Relaxed structures from a DFT study of the reaction W(CO)6 → W(CO)5* + CO* (dissociative adsorption) on bare W(110)

They can include metastable forms and reference structures, such as a clean host or a free molecule. Learned potentials proposed many of the starting structures, and made any amorphous part.

A slab (C6O6W65), relaxed in r2SCAN+rVV10 with the first 32 atoms held:
77
Lattice="10.9511 0 0 -3.6504 10.3248 0 0 0 27.5" pbc="T T F"
W 0.913 1.291 6
W 3.65 1.291 6
W 6.388 1.291 6
W 9.126 1.291 6
W 0 3.872 6
W 2.738 3.872 6
W 5.475 3.872 6
W 8.213 3.872 6
W -0.913 6.453 6
W 1.825 6.453 6
W 4.563 6.453 6
W 7.301 6.453 6
W -1.825 9.034 6
W 0.913 9.034 6
W 3.65 9.034 6
W 6.388 9.034 6
W 0 0 8.235
W 2.738 0 8.235
W 5.476 0 8.235
W 8.213 0 8.235
W -0.913 2.581 8.235
W 1.825 2.581 8.235
W 4.563 2.581 8.235
W 7.301 2.581 8.235
W -1.825 5.162 8.235
W 0.913 5.162 8.235
W 3.65 5.162 8.235
W 6.388 5.162 8.235
W -2.738 7.744 8.235
W 0 7.744 8.235
W 2.738 7.744 8.235
W 5.475 7.744 8.235
W 5.514 3.9 10.429
W -1.843 9.009 10.449
W 0.924 1.278 10.508
W 3.642 1.274 10.474
W 6.39 1.289 10.497
W 9.118 1.316 10.458
W 0.025 3.86 10.482
W 2.749 3.859 10.49
W 8.218 3.899 10.464
W -0.903 6.443 10.473
W 1.825 6.45 10.471
W 4.579 6.457 10.493
W 7.304 6.474 10.464
W 0.9 9.018 10.469
W 3.63 9.044 10.502
W 6.354 9.059 10.5
W -0.896 2.553 12.621
W 4.595 2.671 12.625
W 0.935 5.122 12.637
W -1.789 5.167 12.603
W 3.612 5.153 12.593
W 0.003 7.734 12.625
W 8.2 7.74 12.609
W 7.239 10.313 12.618
W 7.368 2.607 12.666
W 5.516 7.671 12.663
W 2.697 7.756 12.698
W -0.928 10.254 12.67
W 1.733 10.275 12.725
W 8.141 0.013 12.799
W 1.811 2.547 12.762
W 6.427 5.148 12.753
C 3.97 1.212 13.979
C 4.237 8.896 14.089
C 6.164 3.548 14.268
O 2.641 1.18 14.366
O 4.061 7.76 14.599
O 6.141 4.736 14.776
W 6.007 1.525 14.879
C 7.797 1.672 15.847
C 2.083 10.045 15.828
O 8.784 1.768 16.418
C 4.964 2.405 16.368
O 1.914 9.086 16.428
O 4.352 2.945 17.165

A slab (C6O6W65), relaxed in r2SCAN+rVV10 with the first 32 atoms held:
77
Lattice="10.9511 0 0 -3.6504 10.3248 0 0 0 27.5" pbc="T T F"
W 0.913 1.291 6
W 3.65 1.291 6
W 6.388 1.291 6
W 9.126 1.291 6
W 0 3.872 6
W 2.738 3.872 6
W 5.475 3.872 6
W 8.213 3.872 6
W -0.913 6.453 6
W 1.825 6.453 6
W 4.563 6.453 6
W 7.301 6.453 6
W -1.825 9.034 6
W 0.913 9.034 6
W 3.65 9.034 6
W 6.388 9.034 6
W 0 0 8.235
W 2.738 0 8.235
W 5.476 0 8.235
W 8.213 0 8.235
W -0.913 2.581 8.235
W 1.825 2.581 8.235
W 4.563 2.581 8.235
W 7.301 2.581 8.235
W -1.825 5.162 8.235
W 0.913 5.162 8.235
W 3.65 5.162 8.235
W 6.388 5.162 8.235
W -2.738 7.744 8.235
W 0 7.744 8.235
W 2.738 7.744 8.235
W 5.475 7.744 8.235
W 7.312 6.479 10.442
W -1.846 9.015 10.442
W 0.91 1.278 10.476
W 3.625 1.267 10.452
W 6.39 1.289 10.496
W 9.107 1.299 10.49
W 0.021 3.846 10.477
W 2.743 3.868 10.539
W 5.49 3.904 10.452
W 8.214 3.883 10.486
W -0.893 6.439 10.472
W 1.856 6.442 10.477
W 4.574 6.459 10.476
W 0.902 9.03 10.486
W 3.636 9.05 10.49
W 6.369 9.048 10.479
W -0.001 0.012 12.623
W 4.626 2.538 12.588
W -0.906 2.593 12.621
W -1.803 5.171 12.605
W 6.41 5.228 12.635
W -2.739 7.744 12.588
W -0.001 7.72 12.604
W 2.729 7.734 12.621
W 5.464 7.74 12.623
W -0.966 10.282 12.634
W 8.152 0.044 12.659
W 7.347 2.607 12.74
W 0.876 5.188 12.703
W 1.816 10.273 12.74
W 1.825 2.528 12.82
W 3.701 5.181 12.82
C 3.478 1.435 14.04
C 5.288 3.981 14.039
C 2.001 4.405 14.331
O 3.903 0.163 14.352
O 6.628 4.009 14.354
O 1.021 5.091 14.799
W 3.585 3.275 15.121
C 4.998 2.253 16.238
C 2.15 2.503 16.376
C 3.879 4.871 16.384
O 5.766 1.697 16.868
O 1.347 2.065 17.055
O 4.06 5.763 17.069

A slab (C6O6W65), relaxed in r2SCAN+rVV10 with the first 32 atoms held:
77
Lattice="10.9511 0 0 -3.6504 10.3248 0 0 0 27.5" pbc="T T F"
W 0.913 1.291 6
W 3.65 1.291 6
W 6.388 1.291 6
W 9.126 1.291 6
W 0 3.872 6
W 2.738 3.872 6
W 5.475 3.872 6
W 8.213 3.872 6
W -0.913 6.453 6
W 1.825 6.453 6
W 4.563 6.453 6
W 7.301 6.453 6
W -1.825 9.034 6
W 0.913 9.034 6
W 3.65 9.034 6
W 6.388 9.034 6
W 0 0 8.235
W 2.738 0 8.235
W 5.476 0 8.235
W 8.213 0 8.235
W -0.913 2.581 8.235
W 1.825 2.581 8.235
W 4.563 2.581 8.235
W 7.301 2.581 8.235
W -1.825 5.162 8.235
W 0.913 5.162 8.235
W 3.65 5.162 8.235
W 6.388 5.162 8.235
W -2.738 7.744 8.235
W 0 7.744 8.235
W 2.738 7.744 8.235
W 5.475 7.744 8.235
W 5.448 3.862 10.448
W 0.909 1.293 10.474
W 3.653 1.273 10.467
W 6.372 1.296 10.498
W 9.127 1.29 10.466
W 2.742 3.844 10.464
W -0.008 3.875 10.47
W 8.2 3.882 10.489
W 1.831 6.429 10.452
W -0.929 6.47 10.499
W 4.556 6.456 10.486
W 7.3 6.47 10.483
W 0.938 9.011 10.501
W 3.66 9.031 10.496
W 6.405 9.043 10.473
W -1.81 9.05 10.454
W 1.8 2.565 12.602
W 7.339 2.607 12.598
W 10.034 2.591 12.633
W 0.909 5.168 12.615
W 0.021 7.731 12.626
W -0.893 10.323 12.617
W 7.292 10.322 12.614
W 5.428 0.075 12.665
W -1.777 5.127 12.656
W 3.599 5.138 12.658
W 6.434 5.158 12.691
W 5.491 7.787 12.673
W 4.594 10.318 12.696
W 4.541 2.613 12.761
W 2.767 7.735 12.792
W -2.736 7.777 12.762
C 6.896 6.628 14.129
C 3.065 9.17 14.081
C 4.655 4.217 14.326
O 3.257 10.302 14.599
O 7.952 7.205 14.702
O 4.757 3.041 14.816
W 4.816 6.26 14.892
C 3 6.223 15.816
C 5.202 8.041 15.838
C 5.776 5.35 16.417
O 1.991 6.191 16.357
O 5.457 8.987 16.423
O 6.336 4.784 17.234

A slab (C6O6W65), relaxed in r2SCAN+rVV10 with the first 32 atoms held:
77
Lattice="10.9511 0 0 -3.6504 10.3248 0 0 0 27.5" pbc="T T F"
W 0.913 1.291 6
W 3.65 1.291 6
W 6.388 1.291 6
W 9.126 1.291 6
W 0 3.872 6
W 2.738 3.872 6
W 5.476 3.872 6
W 8.213 3.872 6
W -0.913 6.453 6
W 1.825 6.453 6
W 4.563 6.453 6
W 7.301 6.453 6
W -1.825 9.034 6
W 0.913 9.034 6
W 3.65 9.034 6
W 6.388 9.034 6
W 0 0 8.235
W 2.738 0 8.235
W 5.476 0 8.235
W 8.213 0 8.235
W -0.913 2.581 8.235
W 1.825 2.581 8.235
W 4.563 2.581 8.235
W 7.301 2.581 8.235
W -1.825 5.162 8.235
W 0.913 5.162 8.235
W 3.65 5.162 8.235
W 6.388 5.162 8.235
W -2.738 7.744 8.235
W 0 7.744 8.235
W 2.738 7.744 8.235
W 5.476 7.744 8.235
W 0.912 1.291 10.481
W 3.651 1.291 10.478
W 6.389 1.288 10.476
W 9.127 1.291 10.475
W -0.001 3.871 10.475
W 2.735 3.872 10.475
W 5.477 3.874 10.477
W 8.206 3.877 10.481
W 4.57 6.448 10.481
W -0.911 6.453 10.477
W 1.825 6.454 10.475
W 7.3 6.452 10.48
W -1.826 9.033 10.48
W 0.913 9.035 10.481
W 3.65 9.033 10.476
W 6.388 9.035 10.477
W 0.001 0.003 12.644
W 2.737 0 12.649
W 8.214 0 12.642
W 1.822 2.579 12.643
W 4.554 2.571 12.627
W 7.3 2.563 12.623
W 10.036 2.582 12.643
W -1.811 5.167 12.628
W 0.912 5.163 12.642
W 3.633 5.155 12.621
W 0.003 7.746 12.643
W 2.74 7.741 12.643
W -2.731 7.754 12.636
W 5.476 7.759 12.628
W 1.826 10.321 12.646
W 6.388 5.161 12.713
O 6.327 5.081 15.027
C 5.875 4.535 15.945
O 5.465 0.697 16.26
O 2.12 3.836 16.384
C 5.332 1.747 16.684
C 3.19 3.753 16.769
W 5.094 3.604 17.543
C 6.969 3.437 18.353
C 4.848 5.418 18.465
O 8.015 3.344 18.802
O 4.711 6.427 18.98
C 4.294 2.67 19.202
O 3.854 2.161 20.123

A slab (C6O6W65), relaxed in r2SCAN+rVV10 with the first 32 atoms held:
77
Lattice="10.9511 0 0 -3.6504 10.3248 0 0 0 27.5" pbc="T T F"
W 0.913 1.291 6
W 3.65 1.291 6
W 6.388 1.291 6
W 9.126 1.291 6
W 0 3.872 6
W 2.738 3.872 6
W 5.475 3.872 6
W 8.213 3.872 6
W -0.913 6.453 6
W 1.825 6.453 6
W 4.563 6.453 6
W 7.301 6.453 6
W -1.825 9.034 6
W 0.913 9.034 6
W 3.65 9.034 6
W 6.388 9.034 6
W 0 0 8.235
W 2.738 0 8.235
W 5.476 0 8.235
W 8.213 0 8.235
W -0.913 2.581 8.235
W 1.825 2.581 8.235
W 4.563 2.581 8.235
W 7.301 2.581 8.235
W -1.825 5.162 8.235
W 0.913 5.162 8.235
W 3.65 5.162 8.235
W 6.388 5.162 8.235
W -2.738 7.744 8.235
W 0 7.744 8.235
W 2.738 7.744 8.235
W 5.475 7.744 8.235
W 4.564 6.503 10.449
W 0.883 1.28 10.46
W 3.642 1.297 10.485
W 6.374 1.301 10.49
W 9.111 1.306 10.468
W 0.027 3.867 10.487
W 2.748 3.858 10.487
W 5.477 3.876 10.478
W 8.242 3.876 10.458
W -0.89 6.438 10.485
W 1.835 6.429 10.474
W 7.308 6.457 10.464
W -1.824 9.027 10.464
W 0.92 9.004 10.467
W 3.633 9.042 10.474
W 6.376 9.048 10.494
W 5.376 0.028 12.64
W 7.255 2.665 12.644
W -1.789 5.157 12.606
W 3.743 5.248 12.605
W 6.426 5.178 12.612
W -2.729 7.741 12.635
W 0.015 7.697 12.606
W 5.536 7.741 12.621
W -3.624 10.277 12.623
W -0.93 10.308 12.615
W 1.814 2.492 12.659
W 9.985 2.552 12.736
W 0.928 5.124 12.728
W 2.728 7.766 12.775
W 4.577 10.302 12.752
W 4.535 2.592 12.872
C 3.105 3.757 13.909
C 8.579 1.697 14.193
C 3.107 9.423 14.183
O 1.807 3.815 14.334
O 9.662 2.198 14.74
W 6.577 1.168 14.832
O 2.92 8.247 14.751
C 6.344 3.038 15.637
C 4.757 0.729 15.672
O 6.234 4.064 16.137
O 3.773 0.475 16.201
C 7.53 0.512 16.514
O 8.094 0.125 17.424

A slab (C6O6W65), relaxed in r2SCAN+rVV10 with the first 32 atoms held:
77
Lattice="10.9511 0 0 -3.6504 10.3248 0 0 0 27.5" pbc="T T F"
W 0.913 1.291 6
W 3.65 1.291 6
W 6.388 1.291 6
W 9.126 1.291 6
W 0 3.872 6
W 2.738 3.872 6
W 5.475 3.872 6
W 8.213 3.872 6
W -0.913 6.453 6
W 1.825 6.453 6
W 4.563 6.453 6
W 7.301 6.453 6
W -1.825 9.034 6
W 0.913 9.034 6
W 3.65 9.034 6
W 6.388 9.034 6
W 0 0 8.235
W 2.738 0 8.235
W 5.476 0 8.235
W 8.213 0 8.235
W -0.913 2.581 8.235
W 1.825 2.581 8.235
W 4.563 2.581 8.235
W 7.301 2.581 8.235
W -1.825 5.162 8.235
W 0.913 5.162 8.235
W 3.65 5.162 8.235
W 6.388 5.162 8.235
W -2.738 7.744 8.235
W 0 7.744 8.235
W 2.738 7.744 8.235
W 5.475 7.744 8.235
W 6.353 1.261 10.443
W -0.892 6.475 10.449
W 0.892 1.305 10.479
W 3.636 1.275 10.471
W 9.11 1.3 10.497
W -0.009 3.88 10.512
W 2.75 3.866 10.498
W 5.483 3.875 10.506
W 8.222 3.891 10.464
W 1.866 6.439 10.494
W 4.597 6.449 10.461
W 7.324 6.467 10.46
W -1.834 9.048 10.474
W 0.902 9.015 10.453
W 3.631 9.031 10.494
W 6.387 9.044 10.474
W 2.707 0.019 12.607
W 10.922 0.039 12.642
W 0.871 5.223 12.638
W 0.005 7.739 12.602
W 2.762 7.724 12.624
W 5.487 7.725 12.621
W -2.724 7.767 12.618
W 4.609 10.275 12.633
W 7.239 2.446 12.651
W 4.504 2.546 12.668
W 1.811 2.575 12.705
W 10.002 2.588 12.724
W -1.842 5.23 12.663
W 6.447 5.236 12.717
W 3.713 5.123 12.814
W 1.787 10.292 12.755
C 7.832 4.014 13.974
C 2.41 4.411 14.075
C 5.914 1.563 14.189
O 9.181 3.932 14.318
O 1.361 3.886 14.554
O 5.743 0.385 14.744
W 5.868 3.622 14.869
C 5.605 5.482 15.687
C 4.229 3.02 15.93
O 5.44 6.486 16.215
C 7.037 2.985 16.391
O 3.351 2.635 16.553
O 7.741 2.614 17.209

A slab (C6O6W65), relaxed in r2SCAN+rVV10 with the first 32 atoms held:
77
Lattice="10.9511 0 0 -3.6504 10.3248 0 0 0 27.5" pbc="T T F"
W 0.913 1.291 6
W 3.65 1.291 6
W 6.388 1.291 6
W 9.126 1.291 6
W 0 3.872 6
W 2.738 3.872 6
W 5.475 3.872 6
W 8.213 3.872 6
W -0.913 6.453 6
W 1.825 6.453 6
W 4.563 6.453 6
W 7.301 6.453 6
W -1.825 9.034 6
W 0.913 9.034 6
W 3.65 9.034 6
W 6.388 9.034 6
W 0 0 8.235
W 2.738 0 8.235
W 5.476 0 8.235
W 8.213 0 8.235
W -0.913 2.581 8.235
W 1.825 2.581 8.235
W 4.563 2.581 8.235
W 7.301 2.581 8.235
W -1.825 5.162 8.235
W 0.913 5.162 8.235
W 3.65 5.162 8.235
W 6.388 5.162 8.235
W -2.738 7.744 8.235
W 0 7.744 8.235
W 2.738 7.744 8.235
W 5.475 7.744 8.235
W 6.38 1.273 10.422
W 2.719 3.826 10.443
W 0.884 1.295 10.494
W 3.621 1.259 10.472
W 9.106 1.313 10.492
W -0.009 3.861 10.519
W 5.476 3.877 10.475
W 8.214 3.9 10.492
W 1.851 6.439 10.481
W -0.897 6.47 10.457
W 4.581 6.461 10.483
W 7.324 6.486 10.463
W -1.829 9.041 10.467
W 0.923 9.007 10.483
W 3.659 9.023 10.506
W 6.398 9.063 10.452
W 8.22 0.033 12.642
W 10.904 0.051 12.625
W 4.562 2.508 12.609
W 7.217 2.522 12.646
W 3.591 5.066 12.63
W 0.918 5.196 12.612
W 0.04 7.699 12.607
W -2.726 7.779 12.599
W -0.976 10.318 12.649
W -1.828 5.216 12.724
W 6.473 5.287 12.735
W 5.534 7.786 12.683
W 1.856 10.247 12.687
W 1.807 2.603 12.827
W 10.018 2.617 12.763
W 2.781 7.716 12.769
C 7.624 4.007 14.048
C 4.867 6.038 13.979
C 3.427 3.251 14.34
C 0.643 10.275 14.27
O 8.987 3.996 14.399
O 4.39 7.292 14.361
W 5.333 4.003 14.733
O 2.299 2.845 14.827
O -0.282 10.312 15.031
C 6.007 2.468 15.907
C 4.506 4.775 16.414
O 6.368 1.627 16.589
O 3.998 5.219 17.335

A slab (C6O6W65), relaxed in r2SCAN+rVV10 with the first 32 atoms held:
77
Lattice="10.9511 0 0 -3.6504 10.3248 0 0 0 27.5" pbc="T T F"
W 0.913 1.291 6
W 3.65 1.291 6
W 6.388 1.291 6
W 9.126 1.291 6
W 0 3.872 6
W 2.738 3.872 6
W 5.476 3.872 6
W 8.213 3.872 6
W -0.913 6.453 6
W 1.825 6.453 6
W 4.563 6.453 6
W 7.301 6.453 6
W -1.825 9.034 6
W 0.913 9.034 6
W 3.65 9.034 6
W 6.388 9.034 6
W 0 0 8.235
W 2.738 0 8.235
W 5.476 0 8.235
W 8.213 0 8.235
W -0.913 2.581 8.235
W 1.825 2.581 8.235
W 4.563 2.581 8.235
W 7.301 2.581 8.235
W -1.825 5.162 8.235
W 0.913 5.162 8.235
W 3.65 5.162 8.235
W 6.388 5.162 8.235
W -2.738 7.744 8.235
W 0 7.744 8.235
W 2.738 7.744 8.235
W 5.476 7.744 8.235
W -0.018 3.831 10.444
W 0.888 1.279 10.464
W 3.642 1.299 10.478
W 6.359 1.293 10.464
W 9.096 1.289 10.474
W 2.735 3.88 10.491
W 5.468 3.876 10.495
W 8.227 3.868 10.47
W -0.896 6.447 10.498
W 1.835 6.466 10.476
W 4.57 6.476 10.459
W 7.307 6.453 10.474
W -1.8 9.016 10.482
W 0.925 9.024 10.504
W 6.401 9.033 10.475
W 3.67 9.053 10.451
W 8.209 0.004 12.613
W 5.462 0.059 12.609
W 1.842 2.501 12.647
W 6.371 5.196 12.632
W 9.091 5.195 12.617
W -2.689 7.737 12.646
W 5.487 7.765 12.62
W -0.885 10.297 12.63
W 7.308 10.297 12.6
W 4.524 2.619 12.733
W 7.276 2.596 12.709
W 0.827 5.081 12.651
W 3.71 5.233 12.701
W 2.797 7.769 12.667
W 10.036 2.556 12.781
W 0.024 7.752 12.766
C 2.073 6.144 13.974
C 0.551 3.356 14.239
O 1.603 7.399 14.353
C 7.109 2.787 14.719
O -0.559 2.927 14.772
W 2.453 4.116 14.834
C 4.196 4.831 15.663
C 2.872 2.343 15.753
O 7.039 2.876 15.866
O 5.115 5.239 16.209
O 3.083 1.364 16.31
C 1.404 4.805 16.432
O 0.77 5.204 17.291
